Relaxed structures from a DFT study of acetic acid adsorbed on chlorinated monoclinic HfO2(-111), with 2.3 terminal Cl and 6.9 bridging Cl per nm²

They can include metastable forms and reference structures, such as a clean host or a free molecule. Learned potentials proposed many of the starting structures, and made any amorphous part.

A slab (C2Cl24H4Hf36O62), relaxed in r2SCAN+rVV10 with the first 42 atoms held:
128
Lattice="11.8704 0 0 -4.9449 11.0328 0 0 0 32" pbc="T T F"
Cl 4.511 2.11 5
Cl -1.092 5.788 5.001
Cl 5.171 9.465 5
Cl -0.351 2.509 5.469
Cl 5.913 6.187 5.468
Cl 0.31 9.863 5.469
Cl 7.944 3.608 5.684
Cl 2.34 7.286 5.684
Cl -3.265 10.963 5.684
Cl 7.888 0.628 5.99
Cl 2.283 4.305 5.99
Cl -3.322 7.982 5.99
O 10.39 0.469 7.192
Hf 9.594 2.335 7.177
O 4.785 4.146 7.191
Hf 3.989 6.012 7.177
O -0.821 7.824 7.192
Hf -1.616 9.69 7.177
Hf 3.752 2.41 7.281
Hf -1.853 6.087 7.281
Hf 4.412 9.765 7.281
O 4.139 0.48 7.472
O -1.466 4.158 7.473
O 4.799 7.835 7.473
Hf 6.124 0.074 7.667
Hf 0.519 3.752 7.667
Hf 6.784 7.429 7.666
O 1.78 2.051 7.759
O 8.045 5.729 7.76
O 2.44 9.406 7.759
Hf 0.452 0.42 7.875
Hf 6.717 4.098 7.874
Hf 1.112 7.775 7.874
O 5.896 2.092 8.122
O 0.29 5.77 8.122
O 6.556 9.447 8.122
O -0.585 2.196 8.509
O 5.681 5.873 8.509
O 0.076 9.551 8.509
O 8.383 2.891 8.671
O 2.777 6.569 8.671
O -2.828 10.246 8.671
O 3.767 2.921 9.386
O -1.844 6.609 9.369
O 4.419 10.272 9.392
O 6.634 0.186 9.748
O 1.014 3.864 9.739
O 7.275 7.552 9.752
O 0.228 0.294 9.981
O 6.49 3.964 9.992
O 0.891 7.651 9.985
Hf 5.451 2.031 10.281
Hf -0.169 5.708 10.269
Hf 6.103 9.389 10.277
O 4.203 0.412 10.437
O -1.421 4.085 10.438
O 4.855 7.764 10.461
Hf -0.28 2.313 10.619
Hf 0.395 9.668 10.634
Hf -2.672 10.851 10.649
Hf 8.523 3.475 10.661
Hf 5.977 6.009 10.668
Hf 2.923 7.163 10.681
O 9.667 1.686 10.823
O -1.532 9.054 10.837
O 4.065 5.365 10.861
Hf 8.43 0.049 10.989
Hf 2.816 3.739 10.959
Hf -2.78 7.424 10.953
O 1.758 1.831 11.279
O 8.007 5.51 11.271
O 2.425 9.168 11.313
O 7.239 1.892 11.524
O 1.626 5.588 11.478
O -3.958 9.287 11.485
O 4.503 2.838 11.889
O -1.131 6.495 11.857
O 5.161 10.188 11.886
O -0.113 2.915 12.632
O 0.551 10.278 12.642
O 8.84 3.577 12.742
O 6.087 6.547 12.743
O -2.331 10.986 12.733
O 3.254 7.244 12.772
O 2.403 3.702 13.115
O -3.219 7.374 13.105
O 3.043 11.006 13.168
Hf 1.549 1.697 13.401
Hf 7.802 5.368 13.377
O 0.816 7.436 13.402
Hf 2.218 9.006 13.44
O 0.227 0.083 13.461
O 6.473 3.73 13.503
Hf 2.103 5.72 13.524
Hf -3.447 9.403 13.511
Hf 7.74 2.006 13.568
O 9.726 1.598 13.782
O -1.483 8.997 13.809
Hf 4.503 3.383 13.957
O 4.07 5.311 14.021
Hf -1.126 7.053 13.95
Hf 5.185 10.702 13.975
Hf -1.372 3.442 14.118
O -2.167 5.308 14.113
Hf -0.687 10.829 14.127
O 3.448 1.669 14.168
O 4.152 8.953 14.166
Hf 4.905 7.097 14.396
Cl 0.339 5.08 15.176
Cl 6.775 8.857 15.203
Cl 5.986 1.502 15.259
Cl 0.315 2.143 15.592
Cl 6.856 5.798 15.611
Cl 0.945 9.588 15.606
Cl 2.556 7.01 15.675
Cl 8.656 3.167 15.839
Cl -2.582 10.629 15.817
Cl -1.701 7.34 16.294
Cl 4.523 10.989 16.307
Cl 3.879 3.654 16.397
O 4.97 7.487 16.603
H 4.449 5.339 17.485
C 4.937 7.176 17.796
O 4.649 5.978 18.222
H 4.887 9.149 18.545
C 5.256 8.171 18.851
H 6.345 8.239 18.922
H 4.859 7.868 19.815

A slab (C2Cl24H4Hf36O62), relaxed in r2SCAN+rVV10 with the first 42 atoms held:
128
Lattice="11.8704 0 0 -4.9449 11.0328 0 0 0 32" pbc="T T F"
Cl 4.511 2.11 5
Cl -1.092 5.788 5.001
Cl 5.171 9.465 5
Cl -0.351 2.509 5.469
Cl 5.913 6.187 5.468
Cl 0.31 9.863 5.469
Cl 7.944 3.608 5.684
Cl 2.34 7.286 5.684
Cl -3.265 10.963 5.684
Cl 7.888 0.628 5.99
Cl 2.283 4.305 5.99
Cl -3.322 7.982 5.99
O 10.39 0.469 7.192
Hf 9.594 2.335 7.177
O 4.785 4.146 7.191
Hf 3.989 6.012 7.177
O -0.821 7.824 7.192
Hf -1.616 9.69 7.177
Hf 3.752 2.41 7.281
Hf -1.853 6.087 7.281
Hf 4.412 9.765 7.281
O 4.139 0.48 7.472
O -1.466 4.158 7.473
O 4.799 7.835 7.473
Hf 6.124 0.074 7.667
Hf 0.519 3.752 7.667
Hf 6.784 7.429 7.666
O 1.78 2.051 7.759
O 8.045 5.729 7.76
O 2.44 9.406 7.759
Hf 0.452 0.42 7.875
Hf 6.717 4.098 7.874
Hf 1.112 7.775 7.874
O 5.896 2.092 8.122
O 0.29 5.77 8.122
O 6.556 9.447 8.122
O -0.585 2.196 8.509
O 5.681 5.873 8.509
O 0.076 9.551 8.509
O 8.383 2.891 8.671
O 2.777 6.569 8.671
O -2.828 10.246 8.671
O 3.759 2.917 9.392
O -1.839 6.599 9.386
O 4.422 10.286 9.369
O 1.028 3.864 9.747
O 7.28 7.541 9.739
O 6.615 0.197 9.752
O 0.232 0.296 9.986
O 6.494 3.972 9.981
O 0.884 7.641 9.992
Hf 5.442 2.034 10.277
Hf -0.154 5.709 10.281
Hf 6.096 9.385 10.268
O -1.402 4.09 10.437
O 4.845 7.762 10.438
O 4.195 0.409 10.461
Hf -0.265 2.313 10.634
Hf 8.539 3.495 10.649
Hf 5.985 5.991 10.619
Hf 2.918 7.152 10.661
Hf 0.372 9.687 10.668
Hf -2.682 10.841 10.681
O 9.679 1.699 10.837
O 4.062 5.364 10.823
O -1.54 9.042 10.861
Hf 8.431 0.068 10.953
Hf 2.825 3.727 10.989
Hf -2.789 7.416 10.959
O 1.765 1.813 11.313
O 8.023 5.509 11.279
O 2.402 9.187 11.271
O 7.252 1.931 11.485
O 1.634 5.57 11.524
O -3.979 9.265 11.477
O 4.501 2.833 11.886
O -1.102 6.516 11.889
O 5.134 10.172 11.857
O -0.109 2.923 12.642
O 6.153 6.593 12.632
O 8.88 3.63 12.733
O 3.234 7.255 12.741
O 0.482 10.224 12.743
O -2.351 10.922 12.772
O 7.991 0.018 13.105
O -3.202 7.379 13.115
O 2.383 3.651 13.168
O 0.156 0.081 13.402
Hf 1.558 1.651 13.44
Hf 7.815 5.375 13.401
Hf 2.197 9.045 13.377
Hf 7.764 2.048 13.511
O 6.492 3.76 13.46
O 0.868 7.408 13.503
Hf -3.502 9.398 13.524
Hf 2.135 5.683 13.568
O 9.728 1.642 13.809
O 4.121 5.275 13.782
Hf 4.525 3.347 13.975
Hf -1.102 7.06 13.957
O -1.535 8.988 14.021
Hf 5.139 10.73 13.951
Hf -1.347 3.474 14.127
Hf 4.894 7.12 14.118
O 4.099 8.986 14.113
O 3.492 1.598 14.166
O -2.157 5.347 14.168
Hf -0.7 10.775 14.397
Cl 6.114 1.501 15.203
Cl 6.605 8.757 15.176
Cl 0.381 5.18 15.259
Cl 0.285 2.233 15.606
Cl 6.581 5.821 15.592
Cl 1.252 9.476 15.611
Cl -3.049 10.687 15.675
Cl 8.629 3.274 15.817
Cl 3.051 6.845 15.839
Cl 3.863 3.634 16.307
Cl 4.564 11.017 16.294
Cl -1.725 7.332 16.397
O 4.31 0.132 16.602
H -1.149 9.015 17.485
C -0.666 10.854 17.796
O -0.948 9.654 18.221
H 4.212 1.791 18.548
C 4.593 0.818 18.851
H 5.682 0.898 18.915
H 4.205 0.509 19.817

A slab (C2Cl24H4Hf36O62), relaxed in r2SCAN+rVV10 with the first 42 atoms held:
128
Lattice="11.8704 0 0 -4.9449 11.0328 0 0 0 32" pbc="T T F"
Cl 4.511 2.11 5
Cl -1.092 5.788 5.001
Cl 5.171 9.465 5
Cl -0.351 2.509 5.469
Cl 5.913 6.187 5.468
Cl 0.31 9.863 5.469
Cl 7.944 3.608 5.684
Cl 2.34 7.286 5.684
Cl -3.265 10.963 5.684
Cl 7.888 0.628 5.99
Cl 2.283 4.305 5.99
Cl -3.322 7.982 5.99
O 10.39 0.469 7.192
Hf 9.594 2.335 7.177
O 4.785 4.146 7.191
Hf 3.989 6.012 7.177
O -0.821 7.824 7.192
Hf -1.616 9.69 7.177
Hf 3.752 2.41 7.281
Hf -1.853 6.087 7.281
Hf 4.412 9.765 7.281
O 4.139 0.48 7.472
O -1.466 4.158 7.473
O 4.799 7.835 7.473
Hf 6.124 0.074 7.667
Hf 0.519 3.752 7.667
Hf 6.784 7.429 7.666
O 1.78 2.051 7.759
O 8.045 5.729 7.76
O 2.44 9.406 7.759
Hf 0.452 0.42 7.875
Hf 6.717 4.098 7.874
Hf 1.112 7.775 7.874
O 5.896 2.092 8.122
O 0.29 5.77 8.122
O 6.556 9.447 8.122
O -0.585 2.196 8.509
O 5.681 5.873 8.509
O 0.076 9.551 8.509
O 8.383 2.891 8.671
O 2.777 6.569 8.671
O -2.828 10.246 8.671
O 3.759 2.917 9.392
O -1.839 6.599 9.386
O 4.422 10.286 9.369
O 1.028 3.864 9.747
O 7.279 7.541 9.739
O 6.615 0.197 9.752
O 0.231 0.296 9.986
O 6.494 3.972 9.981
O 0.884 7.641 9.992
Hf 5.442 2.034 10.277
Hf -0.154 5.709 10.281
Hf 6.096 9.385 10.268
O -1.402 4.09 10.438
O 4.844 7.762 10.438
O 4.195 0.409 10.461
Hf -0.265 2.313 10.634
Hf 8.539 3.495 10.649
Hf 5.985 5.991 10.619
Hf 2.918 7.152 10.661
Hf 0.372 9.687 10.668
Hf -2.682 10.841 10.681
O 9.679 1.699 10.837
O 4.062 5.364 10.823
O -1.54 9.042 10.861
Hf 8.431 0.069 10.953
Hf 2.825 3.727 10.989
Hf -2.789 7.416 10.959
O 1.765 1.813 11.313
O 8.023 5.509 11.279
O 2.402 9.187 11.271
O 7.252 1.931 11.485
O 1.634 5.57 11.524
O -3.979 9.265 11.477
O 4.501 2.833 11.886
O -1.102 6.516 11.889
O 5.134 10.172 11.857
O -0.109 2.923 12.642
O 6.153 6.593 12.632
O 8.879 3.63 12.733
O 3.234 7.254 12.742
O 0.482 10.224 12.743
O -2.351 10.922 12.772
O 7.991 0.018 13.105
O -3.202 7.379 13.115
O 2.383 3.651 13.168
O 0.156 0.081 13.402
Hf 1.558 1.651 13.44
Hf 7.815 5.375 13.401
Hf 2.197 9.045 13.377
Hf 7.763 2.048 13.511
O 6.492 3.76 13.461
O 0.868 7.408 13.504
Hf -3.503 9.398 13.524
Hf 2.135 5.683 13.568
O 9.728 1.642 13.809
O 4.121 5.275 13.782
Hf 4.525 3.347 13.975
Hf -1.102 7.06 13.958
O -1.535 8.989 14.021
Hf 5.139 10.73 13.95
Hf -1.347 3.474 14.127
Hf 4.894 7.12 14.118
O 4.099 8.986 14.113
O 3.492 1.598 14.165
O -2.157 5.347 14.168
Hf -0.7 10.775 14.396
Cl 6.114 1.502 15.203
Cl 6.605 8.757 15.176
Cl 0.38 5.18 15.26
Cl 0.284 2.233 15.606
Cl 6.58 5.821 15.593
Cl 1.252 9.476 15.611
Cl -3.05 10.688 15.675
Cl 8.629 3.273 15.818
Cl 3.052 6.844 15.839
Cl 3.863 3.633 16.307
Cl 4.565 11.018 16.294
Cl -1.726 7.333 16.397
O 4.309 0.13 16.6
H -1.155 9.018 17.487
C -0.663 10.854 17.794
O -0.95 9.657 18.222
H 4.164 1.778 18.571
C 4.604 0.821 18.844
H 5.689 0.956 18.851
H 4.278 0.488 19.825

A slab (C2Cl24H4Hf36O62), relaxed in r2SCAN+rVV10 with the first 42 atoms held:
128
Lattice="11.8704 0 0 -4.9449 11.0328 0 0 0 32" pbc="T T F"
Cl 4.511 2.11 5
Cl -1.092 5.788 5.001
Cl 5.171 9.465 5
Cl -0.351 2.509 5.469
Cl 5.913 6.187 5.468
Cl 0.31 9.863 5.469
Cl 7.944 3.608 5.684
Cl 2.34 7.286 5.684
Cl -3.265 10.963 5.684
Cl 7.888 0.628 5.99
Cl 2.283 4.305 5.99
Cl -3.322 7.982 5.99
O 10.39 0.469 7.192
Hf 9.594 2.335 7.177
O 4.785 4.146 7.191
Hf 3.989 6.012 7.177
O -0.821 7.824 7.192
Hf -1.616 9.69 7.177
Hf 3.752 2.41 7.281
Hf -1.853 6.087 7.281
Hf 4.412 9.765 7.281
O 4.139 0.48 7.472
O -1.466 4.158 7.473
O 4.799 7.835 7.473
Hf 6.124 0.074 7.667
Hf 0.519 3.752 7.667
Hf 6.784 7.429 7.666
O 1.78 2.051 7.759
O 8.045 5.729 7.76
O 2.44 9.406 7.759
Hf 0.452 0.42 7.875
Hf 6.717 4.098 7.874
Hf 1.112 7.775 7.874
O 5.896 2.092 8.122
O 0.29 5.77 8.122
O 6.556 9.447 8.122
O -0.585 2.196 8.509
O 5.681 5.873 8.509
O 0.076 9.551 8.509
O 8.383 2.891 8.671
O 2.777 6.569 8.671
O -2.828 10.246 8.671
O 3.76 2.922 9.387
O -1.846 6.599 9.385
O 4.421 10.276 9.39
O 6.626 0.189 9.747
O 1.017 3.867 9.746
O 7.283 7.547 9.747
O 0.228 0.289 9.985
O 6.494 3.966 9.986
O 0.889 7.646 9.985
Hf 5.439 2.034 10.284
Hf -0.167 5.71 10.281
Hf 6.102 9.385 10.28
O 4.194 0.409 10.447
O -1.416 4.086 10.449
O 4.853 7.765 10.447
Hf -0.274 2.315 10.622
Hf 5.99 5.996 10.63
Hf 0.387 9.669 10.624
Hf 8.526 3.477 10.667
Hf 2.923 7.157 10.668
Hf -2.681 10.836 10.665
O 9.671 1.688 10.832
O 4.068 5.37 10.832
O -1.538 9.048 10.83
Hf 8.424 0.059 10.979
Hf 2.824 3.74 10.979
Hf -2.781 7.416 10.978
O 1.755 1.823 11.292
O 8.015 5.499 11.295
O 2.415 9.175 11.296
O 7.238 1.905 11.517
O 1.635 5.589 11.507
O -3.97 9.268 11.51
O 4.497 2.842 11.884
O -1.111 6.516 11.878
O 5.154 10.186 11.889
O -0.123 2.907 12.64
O 0.541 10.264 12.643
O 6.129 6.589 12.655
O -2.357 10.95 12.747
O 8.845 3.58 12.75
O 3.249 7.27 12.753
O 2.374 3.683 13.142
O -3.232 7.36 13.138
O 3.037 11.028 13.145
Hf 1.55 1.683 13.409
Hf 7.807 5.358 13.413
Hf 2.209 9.027 13.416
O 0.21 0.069 13.485
O 6.473 3.731 13.505
O 0.86 7.417 13.487
Hf 7.733 2.019 13.57
Hf 2.126 5.705 13.561
Hf -3.474 9.382 13.56
O 9.718 1.614 13.82
O 4.112 5.303 13.825
O -1.491 8.981 13.808
Hf 4.502 3.374 13.993
Hf -1.109 7.048 13.985
Hf 5.167 10.713 13.968
O 3.463 1.635 14.124
Hf -1.357 3.444 14.132
O -2.147 5.307 14.108
Hf -0.693 10.803 14.136
Hf 4.917 7.12 14.18
O 4.115 8.983 14.16
Cl 0.369 5.129 15.243
Cl 6.66 8.847 15.24
Cl 5.989 1.466 15.266
Cl 0.313 2.16 15.604
Cl 6.619 5.857 15.595
Cl 0.971 9.524 15.608
Cl 8.592 3.262 15.811
Cl 2.896 6.915 15.767
Cl -2.615 10.616 15.809
Cl 9.385 0.027 16.3
Cl 3.813 3.674 16.304
Cl -1.8 7.34 16.287
O 5.256 7.715 17.587
H 3.819 9.488 17.765
C 4.381 7.819 18.422
O 3.562 8.873 18.482
H 3.245 6.167 19.058
C 4.062 6.78 19.448
H 4.927 6.142 19.603
H 3.727 7.23 20.38

A slab (Cl24Hf36O60), relaxed in r2SCAN+rVV10 with the first 42 atoms held:
120
Lattice="11.8704 0 0 -4.9449 11.0328 0 0 0 28" pbc="T T F"
Cl 4.511 2.11 5
Cl -1.092 5.788 5.001
Cl 5.171 9.465 5
Cl -0.351 2.509 5.469
Cl 5.913 6.187 5.468
Cl 0.31 9.863 5.469
Cl 7.944 3.608 5.684
Cl 2.34 7.286 5.684
Cl -3.265 10.963 5.684
Cl 7.888 0.628 5.99
Cl 2.283 4.305 5.99
Cl -3.322 7.982 5.99
O 10.39 0.469 7.192
Hf 9.594 2.335 7.177
O 4.785 4.146 7.191
Hf 3.989 6.012 7.177
O -0.821 7.824 7.192
Hf -1.616 9.69 7.177
Hf 3.752 2.41 7.281
Hf -1.853 6.087 7.281
Hf 4.412 9.765 7.281
O 4.139 0.48 7.472
O -1.466 4.158 7.473
O 4.799 7.835 7.473
Hf 6.124 0.074 7.667
Hf 0.519 3.752 7.667
Hf 6.784 7.429 7.666
O 1.78 2.051 7.759
O 8.045 5.729 7.76
O 2.44 9.406 7.759
Hf 0.452 0.42 7.875
Hf 6.717 4.098 7.874
Hf 1.112 7.775 7.874
O 5.896 2.092 8.122
O 0.29 5.77 8.122
O 6.556 9.447 8.122
O -0.585 2.196 8.509
O 5.681 5.873 8.509
O 0.076 9.551 8.509
O 8.383 2.891 8.671
O 2.777 6.569 8.671
O -2.828 10.246 8.671
O 3.76 2.922 9.388
O -1.846 6.598 9.389
O 4.42 10.276 9.388
O 6.624 0.19 9.748
O 1.019 3.868 9.747
O 7.284 7.545 9.747
O 0.23 0.289 9.986
O 6.495 3.967 9.985
O 0.89 7.644 9.985
Hf 5.439 2.032 10.284
Hf -0.167 5.71 10.284
Hf 6.098 9.387 10.284
O 4.192 0.409 10.451
O -1.413 4.087 10.451
O 4.852 7.764 10.452
Hf -0.272 2.315 10.622
Hf 5.993 5.993 10.622
Hf 0.388 9.67 10.622
Hf 8.528 3.477 10.667
Hf 2.923 7.154 10.667
Hf -2.682 10.832 10.667
O 9.673 1.692 10.829
O 4.068 5.369 10.829
O -1.538 9.047 10.828
Hf 8.429 0.062 10.982
Hf 2.825 3.739 10.982
Hf -2.781 7.417 10.982
O 1.756 1.819 11.295
O 8.021 5.497 11.296
O 2.415 9.175 11.296
O 7.239 1.908 11.517
O 1.634 5.586 11.517
O -3.971 9.264 11.517
O 4.497 2.843 11.884
O -1.108 6.522 11.884
O 5.158 10.199 11.883
O -0.122 2.905 12.642
O 6.144 6.583 12.642
O 0.538 10.261 12.641
O 8.845 3.586 12.75
O 3.24 7.263 12.75
O -2.365 10.941 12.751
O 7.976 0.001 13.145
O 2.371 3.678 13.145
O -3.234 7.356 13.146
Hf 1.549 1.678 13.412
Hf 7.814 5.355 13.412
Hf 2.209 9.033 13.411
O 0.209 0.058 13.507
O 6.474 3.736 13.507
O 0.869 7.413 13.508
Hf 7.733 2.022 13.572
Hf 2.128 5.7 13.572
Hf -3.477 9.377 13.572
O 9.718 1.623 13.807
O 4.112 5.3 13.807
O -1.492 8.978 13.807
Hf 4.501 3.369 13.992
Hf -1.104 7.047 13.991
Hf 5.161 10.725 13.991
O 3.465 1.629 14.113
Hf -1.352 3.443 14.136
O -2.14 5.306 14.112
Hf 4.913 7.121 14.136
O 4.125 8.984 14.113
Hf -0.692 10.799 14.136
Cl 5.985 1.468 15.267
Cl 0.38 5.146 15.266
Cl 6.646 8.824 15.267
Cl 0.314 2.166 15.605
Cl 6.579 5.845 15.605
Cl 0.974 9.522 15.605
Cl 8.592 3.26 15.81
Cl 2.987 6.937 15.81
Cl -2.617 10.615 15.811
Cl 3.778 3.666 16.285
Cl -1.829 7.343 16.284
Cl 4.436 11.022 16.284
